Relaxed surfaces of Te5Sr6As2Ca2 (R-3m)

Miller indices refer to the conventional cell with roughly a = 4.7 Å, c = 79.0 Å. A slab's termination, or an adsorbate's site, needn't be the most stable one. Unless it was free, the lattice is the bulk crystal's, which may come from another functional.

A (1 0 -1 16) slab (16 As, 16 Ca, 48 Sr and 40 Te atoms), relaxed in r2SCAN+rVV10:
120
Lattice="9.4812 0 0 0 34.6375 0 0 0 28.1245" pbc="T T F"
Te 0 34.25 7.478
Te 4.741 29.902 7.851
Sr 2.139 32.006 7.921
Sr 7.342 32.006 7.921
Te 0 29.62 7.954
Ca 2.372 18.846 8.105
Ca 7.11 18.846 8.105
Te 0 25.119 8.215
Te 4.741 25.104 8.214
Sr 2.414 27.444 8.243
Sr 7.067 27.444 8.243
Sr 2.36 22.807 8.536
Sr 7.122 22.807 8.536
As 0 20.443 8.555
As 4.741 20.445 8.553
As 2.37 16.619 10.008
As 7.111 16.619 10.008
Sr 0 14.368 10.247
Sr 4.741 14.37 10.228
Te 2.373 12.019 10.293
Te 7.108 12.019 10.293
Sr 0 9.688 10.545
Te 2.37 7.364 10.586
Te 7.112 7.364 10.586
Ca 0 18.128 10.579
Ca 4.741 18.126 10.583
Sr 0 0.369 10.666
Sr 4.741 9.696 10.663
Te 2.396 2.694 10.817
Te 7.086 2.694 10.817
Sr 0 5.018 10.804
Sr 4.741 5.038 10.815
Sr 4.741 0.427 11.125
Te 2.416 32.572 11.1
Te 7.065 32.572 11.1
Ca 4.741 21.547 11.247
Ca 0 21.549 11.251
Sr 0 30.184 11.306
Sr 4.741 30.195 11.252
Te 2.379 27.806 11.467
Te 7.102 27.806 11.467
Sr 4.741 25.445 11.584
Sr 0 25.455 11.567
As 2.371 23.117 11.731
As 7.11 23.117 11.731
Sr 2.364 16.921 13.332
Sr 7.118 16.921 13.332
As 0 19.25 13.25
As 4.741 19.244 13.254
Te 0 14.596 13.544
Te 4.741 14.601 13.531
Sr 2.379 12.232 13.64
Sr 7.102 12.232 13.64
Ca 2.373 20.776 13.742
Ca 7.108 20.776 13.742
Te 0 9.903 13.792
Sr 2.391 7.542 13.958
Sr 7.091 7.542 13.958
Te 4.741 9.922 13.95
Te 0 5.199 14.054
Te 4.741 5.181 14.071
Te 0 0.459 14.174
Sr 2.35 2.839 14.166
Sr 7.131 2.839 14.166
Te 4.741 0.478 14.333
Ca 2.367 24.243 14.382
Ca 7.114 24.243 14.382
Sr 2.361 32.787 14.485
Sr 7.12 32.787 14.485
Te 0 30.417 14.594
Te 4.741 30.423 14.581
Sr 2.377 28.098 14.793
Sr 7.104 28.098 14.793
As 0 25.775 14.87
As 4.741 25.769 14.874
As 2.369 21.901 16.393
As 7.112 21.901 16.393
Sr 0 19.573 16.541
Sr 4.741 19.563 16.557
Te 2.362 17.212 16.657
Te 7.119 17.212 16.657
Sr 4.741 14.835 16.818
Sr 0 14.823 16.872
Ca 0 23.472 16.878
Ca 4.741 23.469 16.873
Sr 0 9.954 17
Te 2.325 12.446 17.025
Te 7.157 12.446 17.025
Sr 0 5.343 17.31
Sr 4.741 5.363 17.32
Te 2.345 7.687 17.308
Te 7.136 7.687 17.308
Sr 0 0.685 17.461
Te 2.371 3.017 17.539
Te 7.11 3.017 17.539
Sr 4.741 10.012 17.458
Ca 0 26.892 17.541
Ca 4.741 26.891 17.545
Sr 4.741 0.693 17.58
Te 2.368 32.999 17.831
Te 7.114 32.999 17.831
Sr 0 30.648 17.896
Sr 4.741 30.65 17.877
As 2.37 28.399 18.117
As 7.111 28.399 18.117
Sr 2.381 22.211 19.588
Sr 7.1 22.211 19.588
As 0 24.574 19.572
As 4.741 24.576 19.569
Sr 2.327 17.574 19.882
Sr 7.154 17.574 19.882
Te 0 19.914 19.911
Te 4.741 19.899 19.91
Ca 2.369 26.173 20.02
Ca 7.112 26.173 20.02
Sr 2.601 13.012 20.204
Sr 6.88 13.012 20.204
Te 4.741 15.398 20.17
Te 0 15.116 20.273
Te 4.741 10.768 20.647

A (1 0 -1 16) slab (8 As, 8 Ca, 24 Sr and 20 Te atoms), relaxed in r2SCAN+rVV10 with the first 30 atoms held:
60
Lattice="4.7406 0 0 0 34.6375 0 0 0 26.6833" pbc="T T F"
As 2.37 11.46 10.881
Sr 0 9.137 11.01
Te 2.37 6.798 11.152
Sr 0 4.45 11.302
Ca 0 13 11.391
Te 2.37 2.102 11.451
Sr 0 34.391 11.601
Te 2.37 32.042 11.751
Sr 0 29.694 11.901
Ca 0 16.447 12.111
Te 2.37 27.345 12.051
Sr 0 24.997 12.201
Te 2.37 22.649 12.35
Sr 0 20.31 12.492
As 2.37 17.987 12.621
As 0 14.055 14.062
Sr 2.37 11.733 14.191
Te 0 9.393 14.334
Sr 2.37 7.045 14.483
Te 0 4.697 14.632
Ca 2.37 15.595 14.572
Sr 2.37 2.349 14.782
Te 0 0 14.932
Sr 2.37 32.289 15.082
Te 0 29.94 15.232
Ca 2.37 19.042 15.292
Sr 2.37 27.592 15.382
Te 0 25.244 15.531
Sr 2.37 22.905 15.673
As 0 20.582 15.802
Te 0 4.124 7.948
Sr 2.37 6.483 7.898
As 0 8.684 7.876
Sr 2.37 1.84 8.208
Ca 2.37 10.118 8.167
Te 0 34.121 8.237
Te 0 29.453 8.527
Sr 2.37 31.818 8.509
Te 0 24.769 8.818
Sr 2.37 27.155 8.812
Ca 2.37 13.914 9.013
Te 0 20.086 9.119
Sr 2.37 22.492 9.109
As 0 15.411 9.43
Sr 2.37 17.847 9.423
Sr 0 14.195 17.26
As 2.37 16.631 17.254
Sr 0 9.551 17.574
Te 2.37 11.956 17.564
Ca 0 18.128 17.67
Sr 0 4.888 17.871
Te 2.37 7.273 17.865
Sr 0 0.224 18.174
Te 2.37 2.589 18.156
Te 2.37 32.559 18.446
Ca 0 21.924 18.517
Sr 0 30.203 18.476
Te 2.37 27.918 18.736
As 2.37 23.359 18.807
Sr 0 25.559 18.786

A (1 0 -1 10) slab (12 As, 12 Ca, 36 Sr and 30 Te atoms), relaxed in r2SCAN+rVV10:
90
Lattice="9.4812 0 0 0 30.1265 0 0 0 26.3724" pbc="T T F"
Te 9.478 0.429 7.571
Sr 2.135 2.641 8.19
Sr 7.345 2.642 8.216
Te 4.739 4.708 8.333
Ca 0 16.547 8.404
Ca 4.74 16.545 8.401
Te 0.003 4.994 8.466
Sr 7.071 7.164 8.867
Sr 2.412 7.141 8.986
Te 0.004 9.417 9.083
Te 4.737 9.434 9.088
As 2.371 17.997 9.178
As 7.11 17.996 9.179
Sr 2.358 11.755 9.516
Sr 7.123 11.752 9.518
Sr -0.001 20.333 9.674
Sr 4.742 20.335 9.673
As 0 13.962 9.788
As 4.74 13.955 9.784
Te 2.366 22.638 9.878
Te 7.116 22.639 9.88
Sr 4.739 24.932 10.386
Sr 0.003 24.962 10.373
Te 7.083 27.249 10.613
Te 2.4 27.256 10.629
Ca 2.373 15.309 10.671
Ca 7.108 15.308 10.671
Sr 9.476 29.586 10.683
Sr 4.75 29.496 11.128
Te 2.416 1.832 11.328
Te 7.068 1.835 11.345
Sr 4.732 4.208 11.697
Sr 0.013 4.221 11.754
Te 7.102 6.55 12.048
Ca 2.37 18.496 12.04
Ca 7.111 18.495 12.04
Te 2.381 6.523 12.201
Sr 0.015 8.898 12.424
Sr 4.726 8.907 12.444
Te 2.368 11.235 12.763
Te 7.112 11.231 12.752
As 0 19.903 12.852
As 4.741 19.903 12.852
Sr 4.742 13.536 13.146
Sr 9.479 13.539 13.147
Sr 2.372 22.182 13.225
Sr 7.11 22.185 13.226
As 2.371 15.818 13.52
As 7.111 15.818 13.521
Te 0.002 24.486 13.609
Te 4.739 24.49 13.621
Sr 2.355 26.823 13.949
Sr 7.126 26.815 13.928
Te 9.471 29.198 14.171
Ca 0 17.226 14.333
Ca 4.74 17.226 14.333
Te 4.75 29.171 14.324
Sr 2.357 1.373 14.619
Sr 7.119 1.387 14.675
Te 4.784 3.76 15.028
Te 9.436 3.763 15.044
Sr 7.102 6.226 15.244
Sr 2.375 6.135 15.69
Te 9.451 8.465 15.744
Ca 4.743 20.414 15.701
Ca 9.479 20.412 15.701
Te 4.769 8.472 15.76
Sr 2.367 10.759 15.999
Sr 7.113 10.789 15.986
Te 0.005 13.084 16.494
Te 4.735 13.082 16.492
As 2.37 21.76 16.584
As 7.111 21.766 16.589
Sr 2.371 15.388 16.698
Sr 7.11 15.387 16.699
Sr 0.012 23.966 16.856
Sr 4.729 23.969 16.855
As -0.001 17.724 17.194
As 4.742 17.725 17.194
Te 2.366 26.304 17.29
Te 7.115 26.287 17.284
Sr 9.44 28.58 17.386
Sr 4.781 28.557 17.506
Te 2.367 0.601 17.907
Te 7.112 0.887 18.039
Ca 2.37 19.174 17.968
Ca 7.111 19.176 17.971
Sr 0.235 2.953 18.182
Sr 4.506 2.953 18.157
Te 2.374 5.166 18.802

A (0001) slab (2 As, 2 Ca, 6 Sr and 5 Te atoms), relaxed in r2SCAN+rVV10:
15
Lattice="4.7406 0 0 -2.3703 4.1055 0 0 0 40.0227" pbc="T T F"
Ca 0 0 7.673
As 0 2.737 8.536
Sr 2.37 1.368 10.437
Te 0 0 12.343
Sr 0 2.737 14.261
Te 2.37 1.368 16.176
Sr 0 0 18.094
Te 0 2.737 20.011
Sr 2.37 1.368 21.928
Te 0 0 23.847
Sr 0 2.737 25.762
Te 2.37 1.368 27.68
Sr 0 0 29.585
As 0 2.737 31.486
Ca 2.37 1.368 32.349

A (10-17) slab (12 As, 12 Ca, 36 Sr and 30 Te atoms), relaxed in r2SCAN+rVV10 with the first 34 atoms held:
90
Lattice="9.4812 0 0 -2.3703 28.4972 0 0 0 27.0052" pbc="T T F"
Te 0 3.531 11.572
Te 4.741 3.531 11.572
Te 0 19.831 11.567
Te 4.741 19.831 11.567
Ca 0 10.922 11.84
Ca 4.741 10.922 11.84
Sr 2.37 5.783 12.221
Sr 7.111 5.783 12.221
Sr 2.37 22.094 12.212
Sr 7.111 22.094 12.212
As 2.37 12.202 12.836
As 7.111 12.202 12.836
As 0 8.015 12.878
As 4.741 8.015 12.878
Te 0 24.357 12.857
Te 4.741 24.357 12.857
Sr 0 14.434 13.493
Sr 4.741 14.434 13.493
Sr 2.37 26.62 13.502
Sr 7.111 26.62 13.502
Ca 2.37 9.295 13.874
Ca 7.111 9.295 13.874
Te 2.37 0.386 14.148
Te 7.111 0.386 14.148
Te 2.37 16.686 14.142
Te 7.111 16.686 14.142
Sr 0 2.649 14.793
Sr 4.741 2.649 14.793
Sr 0 18.948 14.788
Sr 4.741 18.948 14.788
Te 2.37 4.911 15.439
Te 7.111 4.911 15.439
Te 2.37 21.211 15.433
Te 7.111 21.211 15.433
Te 2.369 2.491 7.635
Te 2.366 18.8 7.668
Ca 7.116 9.457 7.877
Ca 2.37 9.518 7.979
Sr 0.247 4.669 8.466
Sr 4.497 4.666 8.464
Sr 0.235 20.944 8.517
Sr 4.5 20.941 8.516
As 7.112 6.63 8.876
As -0.028 10.799 8.915
As 4.773 10.792 8.921
Te 7.109 22.957 8.91
Te 2.367 23.247 9.029
As 2.374 6.83 9.062
Sr 7.112 13.017 9.72
Sr 2.369 13.074 9.737
Sr 4.784 25.311 9.74
Sr -0.037 25.341 9.765
Ca -0.061 7.972 10.03
Ca 4.806 7.97 10.019
Te 4.775 15.262 10.248
Te -0.035 15.264 10.253
Te 2.412 27.516 10.282
Te 7.076 27.536 10.278
Sr 2.384 1.287 10.652
Sr 2.371 17.539 10.674
Sr 7.1 1.192 11.045
Sr 7.109 17.44 11.038
Ca 2.358 12.28 15.706
Ca 7.121 12.271 15.704
Sr 4.742 7.293 15.97
Sr 4.752 23.566 15.957
Sr -0.001 7.194 16.294
Sr -0.013 23.47 16.333
As 4.743 13.535 16.743
Te 2.405 25.719 16.736
Te 7.069 25.738 16.733
As 2.411 9.457 16.767
As 7.069 9.452 16.771
As -0.004 13.491 16.783
Sr 0.036 27.919 17.24
Sr 2.412 15.649 17.261
Sr 7.067 15.634 17.288
Sr 4.698 27.95 17.267
Ca -0.001 10.701 17.822
Ca 4.741 10.791 17.802
Te 0.003 1.527 17.993
Te -0.007 17.759 17.957
Te 4.743 1.822 18.108
Te 4.745 18.065 18.092
Sr 2.132 3.834 18.495
Sr 7.355 3.838 18.495
Sr 2.131 20.057 18.477
Sr 7.349 20.065 18.481
Te 0.005 6.018 19.345
Te 0.004 22.207 19.331
